Relaxed crystal structures

Rh2ZrS5 (P-3m1), relaxed in r2SCAN+rVV10:
{"group": "P-3m1", "cell": {"a": 3.495, "c": 15.492}, "sites": [["Rh", "2d", "1/3", "2/3", 0.4006], ["Zr", "1a", 0, 0, 0], ["S", "1b", 0, 0, 0.5], ["S", "2d", "1/3", "2/3", 0.6749], ["S", "2d", "1/3", "2/3", 0.9017]]}

Rh2ZrS5 (C2/c), relaxed in r2SCAN+rVV10:
{"group": "C2/c", "cell": {"a": 11.899, "b": 6.002, "c": 8.856, "beta": 111.13}, "sites": [["Zr", "4a", 0, 0, 0], ["Rh", "8f", 0.1155, 0.4957, 0.1968], ["S", "4e", 0, 0.798, 0.25], ["S", "8f", 0.9073, 0.3555, 0.0623], ["S", "8f", 0.799, 0.8396, 0.8465]]}

Rh2ZrS5 (Cmcm), relaxed in r2SCAN+rVV10:
{"group": "Cmcm", "cell": {"a": 3.532, "b": 11.144, "c": 13.845}, "sites": [["Zr", "4c", 0, 0.5296, 0.25], ["Rh", "8f", 0, 0.303, 0.3975], ["S", "4c", 0, 0.2098, 0.25], ["S", "8f", 0, 0.9518, 0.3751], ["S", "8f", 0, 0.6709, 0.429]]}

Rh2ZrS5 (P-1), relaxed in r2SCAN+rVV10:
{"group": "P-1", "cell": {"a": 8.939, "b": 6.152, "c": 6.058, "alpha": 89.38, "beta": 73.08, "gamma": 71.81}, "sites": [["Rh", "2i", 0.1135, 0.1982, -0.0131], ["Rh", "2i", 0.1077, 0.697, 0.496], ["Zr", "2i", 0.4061, 0.2877, 0.5197], ["S", "2i", 0.1628, 0.3198, 0.3272], ["S", "2i", 0.1595, 0.5419, 0.8412], ["S", "2i", 0.0004, 0.953, 0.2507], ["S", "2i", 0.3888, 0.9717, 0.8056], ["S", "2i", 0.3918, 0.6447, 0.3007]]}

Rh2ZrS5 (P-1), relaxed in r2SCAN+rVV10:
{"group": "P-1", "cell": {"a": 9.333, "b": 6.099, "c": 6.642, "alpha": 117.08, "beta": 111.97, "gamma": 70.77}, "sites": [["Zr", "1a", 0, 0, 0], ["Zr", "1f", 0.5, 0, 0.5], ["Rh", "2i", 0.1957, 0.3968, 0.0012], ["Rh", "2i", 0.3955, 0.8014, 0.9926], ["S", "2i", 0.0415, 0.453, 0.2407], ["S", "2i", 0.2546, 0.8175, 0.2448], ["S", "2i", 0.4377, 0.2202, 0.2142], ["S", "2i", 0.6425, 0.6211, 0.2164], ["S", "2i", 0.8347, 0.0218, 0.2433]]}

Rh2ZrS5 (P-1), relaxed in r2SCAN+rVV10:
{"group": "P-1", "cell": {"a": 9.37, "b": 6.115, "c": 5.889, "alpha": 100.87, "beta": 108, "gamma": 71.26}, "sites": [["Zr", "1a", 0, 0, 0], ["Zr", "1h", 0.5, 0.5, 0.5], ["Rh", "2i", 0.1973, 0.401, 0.0059], ["Rh", "2i", 0.4, 0.795, 0.0049], ["S", "2i", 0.0413, 0.3827, 0.2427], ["S", "2i", 0.2493, 0.7527, 0.2546], ["S", "2i", 0.4408, 0.1526, 0.2208], ["S", "2i", 0.6431, 0.5492, 0.2172], ["S", "2i", 0.8278, 0.9494, 0.237]]}

Rh2ZrS5 (P-1), relaxed in r2SCAN+rVV10:
{"group": "P-1", "cell": {"a": 39.966, "b": 6.131, "c": 6.066, "alpha": 89.93, "beta": 86.33, "gamma": 86.2}, "sites": [["Rh", "2i", 0.0226, 0.2412, 0.0229], ["Rh", "2i", 0.0226, 0.7394, 0.5228], ["Rh", "2i", 0.0836, 0.213, 0.4974], ["Rh", "2i", 0.0837, 0.7146, 0.9972], ["Rh", "2i", 0.129, 0.192, 0.9138], ["Rh", "2i", 0.1288, 0.6959, 0.4141], ["Rh", "2i", 0.1888, 0.6703, 0.892], ["Rh", "2i", 0.1899, 0.1679, 0.3915], ["Rh", "2i", 0.2349, 0.1496, 0.9395], ["Rh", "2i", 0.2345, 0.6432, 0.447], ["Zr", "2i", 0.2936, 0.3333, 0.5811], ["Zr", "2i", 0.336, 0.822, 0.5918], ["Zr", "2i", 0.3845, 0.3007, 0.5563], ["Zr", "2i", 0.4299, 0.7804, 0.5332], ["Zr", "2i", 0.477, 0.2598, 0.5117], ["S", "2i", 0, 0.9557, 0.2499], ["S", "2i", 0.0322, 0.3792, 0.3815], ["S", "2i", 0.0323, 0.5932, 0.8815], ["S", "2i", 0.074, 0.0749, 0.8641], ["S", "2i", 0.0739, 0.8616, 0.3638], ["S", "2i", 0.1063, 0.4097, 0.2055], ["S", "2i", 0.1062, 0.4979, 0.7056], ["S", "2i", 0.1386, 0.0466, 0.5477], ["S", "2i", 0.1385, 0.8339, 0.0486], ["S", "2i", 0.1796, 0.5313, 0.5319], ["S", "2i", 0.1801, 0.3126, 0.0313], ["S", "2i", 0.2135, 0.8622, 0.1682], ["S", "2i", 0.2132, 0.9543, 0.6668], ["S", "2i", 0.2448, 0.2882, 0.296], ["S", "2i", 0.244, 0.5072, 0.8096], ["S", "2i", 0.292, 0.0107, 0.845], ["S", "2i", 0.2932, 0.6767, 0.3446], ["S", "2i", 0.3371, 0.4765, 0.8178], ["S", "2i", 0.3385, 0.1506, 0.3291], ["S", "2i", 0.3845, 0.9634, 0.8003], ["S", "2i", 0.3828, 0.6395, 0.318], ["S", "2i", 0.4307, 0.4432, 0.777], ["S", "2i", 0.43, 0.1175, 0.2907], ["S", "2i", 0.4772, 0.9225, 0.7535], ["S", "2i", 0.4763, 0.5971, 0.2688]]}

Rh2ZrS5 (P-1), relaxed in r2SCAN+rVV10:
{"group": "P-1", "cell": {"a": 15.201, "b": 6.051, "c": 6.249, "alpha": 90.55, "beta": 80.12, "gamma": 89.55}, "sites": [["Rh", "2i", 0.0604, 0.2443, 0.0024], ["Rh", "2i", 0.0567, 0.7478, 0.5066], ["Rh", "2i", 0.2267, 0.2345, 0.4457], ["Rh", "2i", 0.2195, 0.7502, 0.9337], ["Zr", "2i", 0.3458, 0.7597, 0.3088], ["Zr", "2i", 0.4437, 0.2553, 0.093], ["S", "2i", -0.0011, 0.9553, 0.251], ["S", "2i", 0.0897, 0.389, 0.3524], ["S", "2i", 0.0876, 0.6038, 0.8505], ["S", "2i", 0.1958, 0.1026, 0.8215], ["S", "2i", 0.1878, 0.8893, 0.308], ["S", "2i", 0.2877, 0.416, 0.1072], ["S", "2i", 0.2847, 0.546, 0.6298], ["S", "2i", 0.3799, 0.1128, 0.4662], ["S", "2i", 0.3944, 0.9051, 0.9216], ["S", "2i", 0.4996, 0.5853, 0.2734]]}

Rh2S3 (R-3c), relaxed in r2SCAN+rVV10:
{"group": "R-3c", "cell": {"a": 5.967, "c": 15.744}, "sites": [["Rh", "12c", 0, 0, 0.35], ["S", "18e", 0.3005, 0, 0.25]]}

Rh2ZrS5 (R-3c), relaxed in r2SCAN+rVV10:
{"group": "R-3c", "cell": {"a": 6.043, "c": 84.166}, "sites": [["Zr", "6b", 0, 0, 0], ["Zr", "12c", 0, 0, 0.3645], ["Rh", "12c", 0, 0, 0.0381], ["Rh", "12c", 0, 0, 0.404], ["Rh", "12c", 0, 0, 0.7321], ["S", "36f", 0.3349, 0.2911, 0.0198], ["S", "36f", 0.6445, 0.6651, 0.0525], ["S", "18e", 0.305, 0, 0.25]]}

Rh2ZrS5 (P3), relaxed in r2SCAN+rVV10:
{"group": "P3", "cell": {"a": 6.107, "c": 41.558}, "sites": [["Rh", "1a", 0, 0, 0.037], ["Rh", "1a", 0, 0, 0.9625], ["Rh", "1a", 0, 0, 0.1486], ["Rh", "1a", 0, 0, 0.8509], ["Rh", "1a", 0, 0, 0.222], ["Rh", "1a", 0, 0, 0.7774], ["Rh", "1b", "1/3", "2/3", 0.0238], ["Rh", "1b", "1/3", "2/3", 0.0983], ["Rh", "1b", "1/3", "2/3", 0.2159], ["Rh", "1b", "1/3", "2/3", 0.9147], ["Rh", "1b", "1/3", "2/3", 0.8422], ["Rh", "1b", "1/3", "2/3", 0.7755], ["Rh", "1c", "2/3", "1/3", 0.0847], ["Rh", "1c", "2/3", "1/3", 0.1572], ["Rh", "1c", "2/3", "1/3", 0.2239], ["Rh", "1c", "2/3", "1/3", 0.9757], ["Rh", "1c", "2/3", "1/3", 0.9011], ["Rh", "1c", "2/3", "1/3", 0.7838], ["Zr", "1a", 0, 0, 0.3528], ["Zr", "1b", "1/3", "2/3", 0.3528], ["Zr", "1c", "2/3", "1/3", 0.3528], ["Zr", "1a", 0, 0, 0.4962], ["Zr", "1b", "1/3", "2/3", 0.4962], ["Zr", "1c", "2/3", "1/3", 0.4962], ["Zr", "3d", 0.3333, -0.0001, 0.6436], ["S", "3d", 0.2987, 0, -0.0003], ["S", "3d", 0.0337, 0.6651, 0.0611], ["S", "3d", 0.3686, 0.3348, 0.9384], ["S", "3d", 0.9679, 0.3272, 0.1224], ["S", "3d", 0.6406, 0.6726, 0.877], ["S", "3d", 0.6838, -0.0034, 0.1857], ["S", "3d", 0.6874, 0.003, 0.8138], ["S", "3d", 0.3366, -0.0139, 0.2484], ["S", "3d", 0.3517, 0.015, 0.7511], ["S", "3d", 0.6668, 0.0001, 0.3164], ["S", "3d", 0.3334, 0, 0.3892], ["S", "3d", 0.6667, 0, 0.4599], ["S", "3d", 0.3333, 0, 0.5325], ["S", "1a", 0, 0, 0.6073], ["S", "1b", "1/3", "2/3", 0.6073], ["S", "1c", "2/3", "1/3", 0.6074], ["S", "3d", 0.6668, -0.0002, 0.68]]}

Rh2ZrS5 (P-1), relaxed in r2SCAN+rVV10:
{"group": "P-1", "cell": {"a": 8.66, "b": 6.29, "c": 6.227, "alpha": 90.11, "beta": 72.96, "gamma": 72.42}, "sites": [["Zr", "2i", 0.1491, 0.2051, 0.9836], ["Rh", "2i", 0.1039, 0.7101, 0.5151], ["Rh", "2i", 0.3995, 0.2997, 0.5333], ["S", "2i", 0.1765, 0.3275, 0.3561], ["S", "2i", 0.1857, 0.5645, 0.8433], ["S", "2i", 0.0104, 0.9408, 0.2574], ["S", "2i", 0.4133, 0.9676, 0.7522], ["S", "2i", 0.3997, 0.6186, 0.3326]]}

Rh2ZrS5 (C2/m), relaxed in r2SCAN+rVV10:
{"group": "C2/m", "cell": {"a": 11.278, "b": 3.483, "c": 14.265, "beta": 95.24}, "sites": [["Zr", "4i", 0.5122, 0, 0.2666], ["Rh", "4i", 0.2946, 0, 0.3993], ["Rh", "4i", 0.281, 0, 0.1049], ["S", "4i", 0.1896, 0, 0.2503], ["S", "4i", 0.9424, 0, 0.3847], ["S", "4i", 0.9359, 0, 0.1422], ["S", "4i", 0.667, 0, 0.4292], ["S", "4i", 0.6589, 0, 0.0479]]}

Rh2ZrS5 (C2/m), relaxed in r2SCAN+rVV10:
{"group": "C2/m", "cell": {"a": 28.713, "b": 3.534, "c": 11.813, "beta": 93.2}, "sites": [["Rh", "4i", 0.1005, 0, 0.2868], ["Rh", "4i", 0.198, 0, 0.7948], ["Rh", "4i", 0.2052, 0, 0.2836], ["Rh", "4i", 0.3942, 0, 0.9749], ["Zr", "4i", 0.0951, 0, 0.8103], ["Zr", "4i", 0.4, 0, 0.4942], ["S", "4i", 0.0538, 0, 0.6051], ["S", "4i", 0.063, 0, 0.1061], ["S", "4i", 0.1565, 0, 0.9683], ["S", "4i", 0.1575, 0, 0.4484], ["S", "4i", 0.2486, 0, 0.6487], ["S", "4i", 0.2544, 0, 0.1342], ["S", "4i", 0.3506, 0, 0.2894], ["S", "4i", 0.3511, 0, 0.7954], ["S", "4i", 0.4509, 0, 0.669], ["S", "4i", 0.4567, 0, 0.1218]]}
